Relaxed structures from a DFT study of SiBrCl2 adsorbed on Si-terminated Mo5Si3(110)

They can include metastable forms and reference structures, such as a clean host or a free molecule. Learned potentials proposed many of the starting structures, and made any amorphous part.

A slab (BrCl2Mo30Si25), relaxed in rev-vdW-DF2 with the first 21 atoms held:
58
Lattice="10.0396 0 0 -0.743 10.012 0 0 0 22.5" pbc="T T F"
Si 9.141 0.834 6
Si 7.344 2.503 6
Si 5.547 4.172 6
Si 3.75 5.84 6
Si 1.953 7.509 6
Si 0.156 9.178 6
Mo 6.842 0.161 7.01
Mo 1.4 1.508 7.01
Mo 3.248 3.498 7.01
Mo 7.846 4.845 7.01
Mo -0.346 6.835 7.01
Mo 4.251 8.183 7.01
Si 4.121 0.834 7.129
Si 0.527 4.172 7.129
Si 6.973 7.509 7.129
Mo 8.93 2.409 8.058
Mo 5.758 2.597 8.058
Mo 5.335 5.746 8.058
Mo 2.164 5.935 8.058
Mo 1.741 9.083 8.058
Mo 8.61 9.272 8.058
Si 0.783 0.825 9.379
Si 7.454 0.82 9.383
Mo 3.239 1.649 9.424
Mo 1.407 3.346 9.425
Si 3.876 4.172 9.376
Si 7.211 4.179 9.38
Mo -0.361 4.988 9.425
Mo 7.851 6.689 9.425
Si 0.28 7.512 9.377
Si 3.636 7.522 9.408
Mo 5.004 0.007 9.456
Mo 6.083 8.328 9.455
Mo 8.929 2.409 10.699
Mo 5.75 2.572 10.725
Mo 5.322 5.783 10.746
Mo 2.145 5.915 10.693
Mo 1.78 9.073 10.749
Mo 8.583 9.261 10.723
Mo 1.414 1.501 11.733
Mo 3.225 3.445 11.714
Mo 7.838 4.858 11.737
Mo -0.395 6.808 11.717
Si 4.123 0.833 11.825
Si 0.518 4.162 11.835
Si 6.971 7.511 11.826
Mo 6.869 0.194 11.881
Mo 4.219 8.14 11.935
Si 9.193 0.86 12.745
Si 5.528 4.163 12.727
Si 0.146 9.158 12.729
Si 7.372 2.556 12.751
Si 3.665 5.738 12.754
Si 1.863 7.421 12.758
Si 5.798 9.94 14.315
Cl 4.421 8.265 14.558
Br 5.453 1.509 15.542
Cl 7.35 9.329 15.586

A slab (BrCl2Mo30Si25), relaxed in rev-vdW-DF2 with the first 21 atoms held:
58
Lattice="10.0396 0 0 -0.743 10.012 0 0 0 22.5" pbc="T T F"
Si 9.141 0.834 6
Si 7.344 2.503 6
Si 5.547 4.172 6
Si 3.75 5.84 6
Si 1.953 7.509 6
Si 0.156 9.178 6
Mo 6.842 0.161 7.01
Mo 1.4 1.508 7.01
Mo 3.248 3.498 7.01
Mo 7.846 4.845 7.01
Mo -0.346 6.835 7.01
Mo 4.251 8.183 7.01
Si 4.121 0.834 7.129
Si 0.527 4.172 7.129
Si 6.973 7.509 7.129
Mo 8.93 2.409 8.058
Mo 5.758 2.597 8.058
Mo 5.335 5.746 8.058
Mo 2.164 5.935 8.058
Mo 1.741 9.083 8.058
Mo 8.61 9.272 8.058
Mo 5.01 0.019 9.424
Si 0.772 0.833 9.378
Si 7.477 0.828 9.378
Mo 3.241 1.659 9.424
Mo 1.41 3.356 9.426
Si 3.868 4.178 9.379
Si 7.234 4.188 9.388
Si 0.266 7.496 9.41
Si 3.624 7.51 9.374
Mo 6.095 8.329 9.423
Mo -0.356 4.997 9.452
Mo 7.863 6.69 9.457
Mo 8.939 2.439 10.721
Mo 5.757 2.602 10.705
Mo 5.359 5.759 10.723
Mo 2.129 5.941 10.744
Mo 1.756 9.102 10.693
Mo 8.622 9.231 10.75
Mo 6.852 0.147 11.729
Mo 1.421 1.553 11.72
Mo 3.228 3.498 11.733
Mo 4.307 8.21 11.71
Si 4.13 0.843 11.831
Si 0.522 4.174 11.825
Si 6.98 7.506 11.825
Mo 7.799 4.82 11.895
Mo -0.294 6.862 11.941
Si 9.16 0.844 12.729
Si 7.334 2.447 12.74
Si 3.755 5.858 12.722
Si 2.057 7.6 12.747
Si 5.485 4.141 12.758
Si 0.228 9.264 12.762
Si 7.839 5.22 14.338
Br -0.254 6.525 14.691
Cl 6.432 6.454 15.294
Cl 8.128 3.686 15.742

A slab (BrCl2Mo30Si25), relaxed in rev-vdW-DF2 with the first 21 atoms held:
58
Lattice="10.0396 0 0 -0.743 10.012 0 0 0 22.5" pbc="T T F"
Si 9.141 0.834 6
Si 7.344 2.503 6
Si 5.547 4.172 6
Si 3.75 5.84 6
Si 1.953 7.509 6
Si 0.156 9.178 6
Mo 6.842 0.161 7.01
Mo 1.4 1.508 7.01
Mo 3.248 3.498 7.01
Mo 7.846 4.845 7.01
Mo -0.346 6.835 7.01
Mo 4.251 8.183 7.01
Si 4.121 0.834 7.129
Si 0.527 4.172 7.129
Si 6.973 7.509 7.129
Mo 8.93 2.409 8.058
Mo 5.758 2.597 8.058
Mo 5.335 5.746 8.058
Mo 2.164 5.935 8.058
Mo 1.741 9.083 8.058
Mo 8.61 9.272 8.058
Si 0.776 0.838 9.386
Si 7.463 0.837 9.381
Mo 1.418 3.345 9.429
Si 3.878 4.167 9.379
Si 7.213 4.164 9.378
Mo -0.359 4.995 9.399
Mo 7.859 6.685 9.399
Si 0.286 7.517 9.379
Si 3.631 7.51 9.387
Mo 6.083 8.335 9.429
Mo 5.011 0.004 9.456
Mo 3.23 1.659 9.458
Mo 8.948 2.401 10.735
Mo 5.732 2.567 10.75
Mo 5.325 5.76 10.739
Mo 2.176 5.914 10.731
Mo 8.589 9.284 10.732
Mo 1.769 9.111 10.757
Mo 7.831 4.833 11.717
Mo -0.345 6.839 11.717
Si 7.051 7.433 11.75
Mo 6.882 0.123 11.821
Si 4.128 0.818 11.842
Mo 1.385 1.552 11.836
Mo 3.201 3.53 11.814
Si 0.44 4.249 11.752
Mo 4.29 8.163 11.841
Si 0.147 9.162 12.749
Si 9.15 0.842 12.806
Si 7.337 2.514 12.775
Si 5.552 4.159 12.777
Si 3.748 5.84 12.809
Si 1.933 7.497 12.753
Cl 2.233 2.627 13.937
Br 5.349 9.056 14.098
Si 4.282 1.113 14.334
Cl 2.215 9.732 15.307

A slab (BrCl2Mo30Si25), relaxed in rev-vdW-DF2 with the first 21 atoms held:
58
Lattice="10.0396 0 0 -0.743 10.012 0 0 0 22.5" pbc="T T F"
Si 9.141 0.834 6
Si 7.344 2.503 6
Si 5.547 4.172 6
Si 3.75 5.84 6
Si 1.953 7.509 6
Si 0.156 9.178 6
Mo 6.842 0.161 7.01
Mo 1.4 1.508 7.01
Mo 3.248 3.498 7.01
Mo 7.846 4.845 7.01
Mo -0.346 6.835 7.01
Mo 4.251 8.183 7.01
Si 4.121 0.834 7.129
Si 0.527 4.172 7.129
Si 6.973 7.509 7.129
Mo 8.93 2.409 8.058
Mo 5.758 2.597 8.058
Mo 5.335 5.746 8.058
Mo 2.164 5.935 8.058
Mo 1.741 9.083 8.058
Mo 8.61 9.272 8.058
Mo 5 0.008 9.424
Si 0.768 0.839 9.379
Si 7.467 0.836 9.374
Mo 3.234 1.651 9.424
Mo 1.406 3.352 9.426
Si 3.875 4.174 9.378
Si 7.232 4.186 9.41
Si 0.264 7.494 9.388
Si 3.633 7.5 9.378
Mo 6.09 8.323 9.422
Mo -0.362 4.991 9.452
Mo 7.855 6.681 9.456
Mo 8.921 2.443 10.744
Mo 5.741 2.581 10.693
Mo 5.378 5.736 10.75
Mo 2.134 5.923 10.721
Mo 1.736 9.084 10.706
Mo 8.598 9.248 10.723
Mo 6.819 0.104 11.71
Mo 1.399 1.528 11.733
Mo 3.205 3.474 11.72
Mo 4.266 8.174 11.729
Si 4.113 0.825 11.831
Si 0.524 4.177 11.825
Si 6.975 7.502 11.824
Mo 7.824 4.792 11.941
Mo -0.325 6.884 11.895
Si 9.124 0.828 12.722
Si 7.261 2.392 12.747
Si 3.742 5.821 12.729
Si 2.008 7.522 12.741
Si 5.467 4.094 12.762
Si 0.181 9.242 12.759
Si 9.312 6.82 14.337
Br 8.172 4.772 14.69
Cl 7.959 8.12 15.283
Cl 0.818 6.666 15.75

A slab (BrCl2Mo30Si25), relaxed in rev-vdW-DF2 with the first 21 atoms held:
58
Lattice="10.0396 0 0 -0.743 10.012 0 0 0 22.5" pbc="T T F"
Si 9.141 0.834 6
Si 7.344 2.503 6
Si 5.547 4.172 6
Si 3.75 5.84 6
Si 1.953 7.509 6
Si 0.156 9.178 6
Mo 6.842 0.161 7.01
Mo 1.4 1.508 7.01
Mo 3.248 3.498 7.01
Mo 7.846 4.845 7.01
Mo -0.346 6.835 7.01
Mo 4.251 8.183 7.01
Si 4.121 0.834 7.129
Si 0.527 4.172 7.129
Si 6.973 7.509 7.129
Mo 8.93 2.409 8.058
Mo 5.758 2.597 8.058
Mo 5.335 5.746 8.058
Mo 2.164 5.935 8.058
Mo 1.741 9.083 8.058
Mo 8.61 9.272 8.058
Mo 5 0.014 9.426
Si 0.786 0.848 9.41
Si 7.469 0.836 9.378
Si 3.859 4.157 9.387
Si 7.227 4.163 9.378
Mo -0.356 4.986 9.423
Mo 7.851 6.683 9.423
Si 0.279 7.511 9.375
Si 3.619 7.513 9.379
Mo 6.085 8.325 9.424
Mo 3.233 1.653 9.453
Mo 1.41 3.344 9.457
Mo 8.972 2.399 10.75
Mo 5.729 2.585 10.72
Mo 5.331 5.747 10.705
Mo 2.153 5.91 10.723
Mo 1.732 9.118 10.744
Mo 8.592 9.255 10.693
Mo 6.799 0.136 11.719
Mo 7.86 4.837 11.73
Mo -0.37 6.778 11.711
Mo 4.25 8.203 11.733
Si 4.118 0.839 11.826
Si 0.53 4.164 11.825
Si 6.965 7.5 11.83
Mo 1.377 1.455 11.942
Mo 3.27 3.546 11.896
Si 7.337 2.483 12.729
Si 5.603 4.185 12.74
Si 1.935 7.502 12.722
Si 0.072 9.067 12.747
Si 9.061 0.755 12.761
Si 3.776 5.904 12.758
Si 2.876 3.476 14.339
Br 1.713 1.442 14.691
Cl 1.548 4.793 15.295
Cl 4.429 3.294 15.74
